Relaxed structures: P63mc PbI2(0001) [4H polytype] on Pm-3m BaSnO3(110)

5 cells of PbI2(0001) on 4 of BaSnO3(110), with [1-100] along [001]; the film is strained by +4.2% and +2.1% in the plane and −3.6% along its normal. The learned potential PET-MAD placed the film on the substrate, for up to three pairs of terminations. DFT then relaxed up to 6 Å on each side of the interface, with the rest of the substrate held and the rest of the film rigid, and the same atoms of each slab alone.

The interface (28 Ba, 40 I, 84 O, 20 Pb and 28 Sn atoms), relaxed in r2SCAN+rVV10:
200
Lattice="-8.2465 0 0 -4.1233 -11.6624 0 0 0 60.48" pbc="T T F"
O -10.307 -7.192 7.087
O -6.184 -7.192 7.087
O -6.184 -1.361 7.087
O -2.061 -1.361 7.087
Ba -8.245 -5.979 8.096
Ba -4.122 -5.979 8.096
Ba -8.245 -0.147 8.096
Ba -4.122 -0.147 8.096
O -8.245 -9.041 8.239
O -4.122 -9.041 8.239
O -8.245 -3.21 8.239
O -4.122 -3.21 8.239
Sn -10.307 -8.688 8.336
Sn -6.183 -8.688 8.336
Sn -6.183 -2.857 8.336
Sn -2.06 -2.857 8.336
O -10.308 -10.358 9.535
O -6.185 -10.358 9.535
O -6.185 -4.527 9.535
O -2.061 -4.527 9.535
O -10.312 -7.433 9.908
O -6.188 -7.433 9.908
O -6.188 -1.601 9.908
O -2.065 -1.601 9.908
O -8.247 -11.645 11.167
O -4.124 -11.645 11.167
Ba -8.249 -8.774 11.217
Ba -4.126 -8.774 11.217
Sn -10.309 -5.837 11.171
O -8.247 -5.814 11.167
Sn -6.185 -5.837 11.171
O -4.124 -5.814 11.167
Ba -8.249 -2.942 11.217
Ba -4.126 -2.942 11.217
Sn -6.185 -0.006 11.171
Sn -2.062 -0.006 11.171
O -10.308 -10.205 12.639
O -6.185 -10.205 12.639
O -10.308 -7.289 12.639
O -6.185 -7.289 12.639
O -6.185 -4.373 12.639
O -2.062 -4.373 12.639
O -6.185 -1.458 12.639
O -2.062 -1.458 12.639
Sn -10.308 -8.747 14.097
O -8.246 -8.747 14.097
Sn -6.185 -8.747 14.097
O -4.123 -8.747 14.097
Ba -8.247 -5.831 14.097
Ba -4.123 -5.831 14.097
O -8.247 -2.916 14.097
Sn -6.185 -2.916 14.097
O -4.123 -2.916 14.097
Sn -2.062 -2.916 14.097
Ba -4.123 0 14.097
Ba 0 0 14.097
O -10.308 -10.205 15.555
O -6.185 -10.205 15.555
O -10.308 -7.289 15.555
O -6.185 -7.289 15.555
O -6.185 -4.373 15.555
O -2.062 -4.373 15.555
O -6.185 -1.458 15.555
O -2.062 -1.458 15.555
Ba -8.246 -8.747 17.013
Ba -4.123 -8.747 17.013
O -8.247 -5.831 17.013
Sn -6.185 -5.831 17.013
O -4.123 -5.831 17.013
Sn -2.062 -5.831 17.013
Ba -8.247 -2.916 17.013
Ba -4.123 -2.916 17.013
Sn -6.185 0 17.013
O -4.123 0 17.013
Sn -2.062 0 17.013
O 0 0 17.013
O -10.308 -10.205 18.471
O -6.185 -10.205 18.471
O -10.308 -7.289 18.471
O -6.185 -7.289 18.471
O -6.185 -4.373 18.471
O -2.062 -4.373 18.471
O -6.185 -1.458 18.471
O -2.062 -1.458 18.471
Sn -10.308 -8.747 19.928
O -8.246 -8.747 19.928
Sn -6.185 -8.747 19.928
O -4.123 -8.747 19.928
Ba -8.247 -5.831 19.928
Ba -4.123 -5.831 19.928
O -8.247 -2.916 19.928
Sn -6.185 -2.916 19.928
O -4.123 -2.916 19.928
Sn -2.062 -2.916 19.928
Ba -4.123 0 19.928
Ba 0 0 19.928
O -10.308 -10.205 21.386
O -6.185 -10.205 21.386
O -10.308 -7.289 21.386
O -6.185 -7.289 21.386
O -6.185 -4.373 21.386
O -2.062 -4.373 21.386
O -6.185 -1.458 21.386
O -2.062 -1.458 21.386
O -8.248 -11.611 22.848
Ba -4.126 -8.771 22.818
Ba -8.245 -8.748 22.775
O -4.127 -5.793 22.84
Ba -4.125 -2.943 22.84
O -8.246 -0.011 22.805
Sn -6.198 -0.014 22.845
Sn -2.051 -0.015 22.846
O -8.238 -5.833 22.858
Sn -6.175 -5.813 22.863
Sn -2.068 -5.829 22.851
Ba -8.239 -2.925 22.854
O -10.347 -7.415 24.108
O -6.159 -1.583 24.126
O -6.14 -7.322 24.231
O -2.076 -1.541 24.207
O -6.096 -10.329 24.412
O -10.408 -10.342 24.474
O -6.214 -4.467 24.476
O -2.03 -4.522 24.469
O -8.228 -8.983 25.512
Sn -6.201 -8.73 25.649
Sn -10.292 -8.696 25.662
O -4.093 -3.148 25.669
O -8.27 -2.985 25.71
Sn -2.072 -2.881 25.739
Ba -4.162 -0.086 25.705
O -4.158 -8.901 25.79
Ba -8.241 -5.893 25.806
Sn -6.163 -2.844 25.755
Ba -4.082 -5.968 25.986
Ba -8.223 -0.114 25.981
O -10.191 -7.251 26.923
O -6.1 -1.262 26.885
O -2.227 -1.342 27.034
O -6.372 -7.41 27.108
I -1.789 -4.491 28.495
I -5.943 -4.321 28.506
I -8.448 -10.283 28.92
Pb -2.94 -1.555 29.146
Pb -6.915 -7.544 29.274
I -3.987 -8.261 29.413
I -8.307 -0.63 29.551
Pb -3.452 -5.572 31.337
Pb -7.605 -3.318 31.355
Pb -11.583 -10.218 31.892
I -6.124 -10.128 32.734
I -6.173 -5.823 32.71
I -2.118 -3.029 32.692
I -9.969 -7.494 32.804
I -5.903 -1.356 32.792
I -8.664 -10.22 36.062
I -4.541 -7.888 36.062
I -8.664 -5.555 36.062
I -4.541 -3.223 36.062
I -0.418 -0.89 36.062
Pb -5.938 -10.22 37.859
Pb -10.062 -7.887 37.859
Pb -5.938 -5.555 37.859
Pb -1.815 -3.222 37.859
Pb -5.938 -0.89 37.859
I -11.453 -10.22 39.656
I -7.33 -7.888 39.656
I -3.206 -5.555 39.656
I -7.33 -3.223 39.656
I -3.206 -0.89 39.656
I -8.71 -10.224 42.874
I -4.586 -7.892 42.874
I -8.71 -5.559 42.874
I -4.586 -3.227 42.874
I -0.463 -0.894 42.874
Pb -11.444 -10.223 44.672
Pb -7.32 -7.891 44.672
Pb -3.197 -5.558 44.672
Pb -7.32 -3.225 44.672
Pb -3.197 -0.893 44.672
I -5.933 -10.225 46.468
I -10.056 -7.892 46.468
I -5.933 -5.56 46.468
I -1.81 -3.227 46.468
I -5.933 -0.895 46.468
I -8.628 -10.226 49.715
I -4.505 -7.894 49.715
I -8.628 -5.562 49.715
I -4.505 -3.229 49.715
I -0.382 -0.897 49.715
Pb -5.898 -10.226 51.509
Pb -10.021 -7.894 51.509
Pb -5.898 -5.561 51.509
Pb -1.775 -3.229 51.509
Pb -5.898 -0.896 51.509
I -11.415 -10.226 53.312
I -7.292 -7.894 53.312
I -3.169 -5.561 53.312
I -7.292 -3.229 53.312
I -3.169 -0.896 53.312

The strained slab of P63mc PbI2(0001) [4H polytype] alone (40 I and 20 Pb atoms), relaxed in r2SCAN+rVV10:
60
Lattice="-8.2465 0 0 -4.1233 -11.6624 0 0 0 38.4" pbc="T T F"
I -8.711 -10.25 7.144
I -4.59 -7.912 7.147
I -8.717 -5.58 7.147
I -4.589 -3.25 7.149
I -0.471 -0.919 7.144
Pb -11.441 -10.247 8.947
Pb -7.318 -7.911 8.945
Pb -7.317 -3.248 8.95
Pb -3.195 -5.58 8.953
Pb -3.191 -0.917 8.952
I -5.92 -10.246 10.741
I -10.048 -7.915 10.746
I -5.923 -5.58 10.745
I -1.798 -3.25 10.744
I -5.927 -0.914 10.742
I -8.621 -10.249 14.005
I -4.498 -7.917 14.005
I -8.621 -5.584 14.005
I -4.498 -3.252 14.005
I -0.375 -0.919 14.005
Pb -5.895 -10.249 15.803
Pb -10.019 -7.916 15.803
Pb -5.895 -5.584 15.803
Pb -1.772 -3.251 15.803
Pb -5.895 -0.919 15.803
I -11.41 -10.249 17.6
I -7.287 -7.917 17.6
I -3.163 -5.584 17.6
I -7.287 -3.252 17.6
I -3.163 -0.919 17.6
I -8.667 -10.253 20.817
I -4.543 -7.921 20.817
I -8.667 -5.588 20.817
I -4.543 -3.256 20.817
I -0.42 -0.924 20.817
Pb -11.4 -10.252 22.616
Pb -7.277 -7.92 22.616
Pb -3.154 -5.587 22.616
Pb -7.277 -3.255 22.616
Pb -3.154 -0.922 22.616
I -5.89 -10.254 24.411
I -10.013 -7.921 24.411
I -5.89 -5.589 24.411
I -1.767 -3.256 24.411
I -5.89 -0.924 24.411
I -8.585 -10.255 27.658
I -4.462 -7.923 27.658
I -8.585 -5.591 27.658
I -4.462 -3.258 27.658
I -0.339 -0.926 27.658
Pb -5.855 -10.255 29.452
Pb -9.978 -7.923 29.452
Pb -5.855 -5.59 29.452
Pb -1.732 -3.258 29.452
Pb -5.855 -0.926 29.452
I -11.372 -10.255 31.256
I -7.249 -7.923 31.256
I -3.126 -5.59 31.256
I -7.249 -3.258 31.256
I -3.126 -0.926 31.256
